Relaxed structures: NiAl(110) on Zr-ended Zr2SnC(0001) (211 MAX structure)

The metal film is strained to fit the substrate, and the learned potential PET-MAD placed it. DFT then relaxed the substrate's upper half and the film's two nearest planes, with the rest of the film rigid.

The substrate's slab alone (14 C, 14 Sn and 28 Zr atoms), relaxed in r2SCAN+rVV10:
56
Lattice="-5.0483 2.9146 0 -3.3655 -11.6585 0 0 0 31.9434" pbc="T T F"
Sn -3.366 -9.714 5.5
Sn -5.049 -6.799 5.5
Sn -6.731 -3.885 5.5
Sn -3.366 -3.885 5.5
Sn -5.049 -0.97 5.5
Sn -1.683 -0.97 5.5
Sn -3.366 1.944 5.5
Zr -6.731 -7.773 8.073
Zr -3.365 -7.773 8.073
Zr -5.048 -4.858 8.073
Zr -1.683 -4.858 8.073
Zr -3.365 -1.944 8.073
Zr -5.048 0.971 8.073
Zr -1.683 0.971 8.073
C -5.048 -8.744 9.316
C -6.731 -5.829 9.316
C -3.366 -5.829 9.316
C -5.048 -2.915 9.316
C -1.683 -2.915 9.316
C -3.366 0 9.316
C 0 0 9.316
Zr -3.365 -9.715 10.563
Zr -5.048 -6.801 10.563
Zr -6.731 -3.886 10.563
Zr -3.365 -3.886 10.563
Zr -5.048 -0.972 10.563
Zr -1.683 -0.972 10.563
Zr -3.366 1.943 10.563
Sn -6.731 -7.772 12.969
Sn -3.365 -7.772 12.969
Sn -5.048 -4.858 12.969
Sn -1.683 -4.858 12.969
Sn -3.365 -1.943 12.969
Sn -5.048 0.972 12.969
Sn -1.683 0.972 12.969
Zr -3.367 -9.72 15.391
Zr -5.05 -6.805 15.391
Zr -6.732 -3.89 15.391
Zr -3.367 -3.89 15.391
Zr -5.05 -0.976 15.391
Zr -1.684 -0.976 15.391
Zr -3.367 1.939 15.391
C -5.05 -8.748 16.645
C -6.732 -5.834 16.645
C -3.367 -5.834 16.645
C -5.05 -2.919 16.645
C -1.684 -2.919 16.645
C -3.367 -0.004 16.645
C -0.002 -0.004 16.645
Zr -6.733 -7.777 17.868
Zr -3.367 -7.777 17.868
Zr -5.05 -4.862 17.868
Zr -1.684 -4.862 17.868
Zr -3.367 -1.947 17.868
Zr -5.05 0.967 17.868
Zr -1.684 0.967 17.868

The strained film alone (24 Al and 24 Ni atoms), relaxed in r2SCAN+rVV10:
48
Lattice="-5.0483 2.9146 0 -3.3655 -11.6585 0 0 0 31.9434" pbc="T T F"
Al -4.618 -9.882 20.084
Al -7.143 -8.425 20.084
Al -2.655 -6.482 20.084
Al -5.179 -5.025 20.084
Al -3.216 -1.624 20.084
Al -5.74 -0.167 20.084
Ni -4.899 -7.454 20.307
Ni -7.423 -5.996 20.307
Ni -2.936 -4.053 20.307
Ni -5.46 -2.596 20.307
Ni -0.972 -0.653 20.307
Ni -3.496 0.804 20.307
Ni -3.357 -10.612 22.221
Ni -5.881 -9.155 22.221
Al -3.637 -8.183 22.188
Al -6.161 -6.726 22.188
Ni -3.917 -5.755 22.221
Al -1.674 -4.783 22.188
Ni -6.442 -4.297 22.221
Al -4.198 -3.326 22.188
Ni -1.954 -2.354 22.221
Ni -4.478 -0.897 22.221
Al -2.235 0.075 22.188
Al -4.759 1.532 22.188
Al -4.618 -9.884 24.199
Al -7.143 -8.426 24.199
Ni -4.899 -7.455 24.199
Al -2.655 -6.483 24.199
Ni -7.423 -5.997 24.199
Al -5.179 -5.026 24.199
Ni -2.936 -4.054 24.199
Ni -5.46 -2.597 24.199
Al -3.216 -1.626 24.199
Ni -0.972 -0.654 24.199
Al -5.74 -0.168 24.199
Ni -3.496 0.803 24.199
Ni -3.356 -10.612 26.22
Ni -5.88 -9.155 26.22
Al -3.637 -8.183 26.22
Al -6.161 -6.726 26.22
Ni -3.917 -5.755 26.22
Al -1.674 -4.783 26.22
Ni -6.441 -4.297 26.22
Al -4.198 -3.326 26.22
Ni -1.954 -2.354 26.22
Ni -4.478 -0.897 26.22
Al -2.234 0.075 26.22
Al -4.759 1.532 26.22
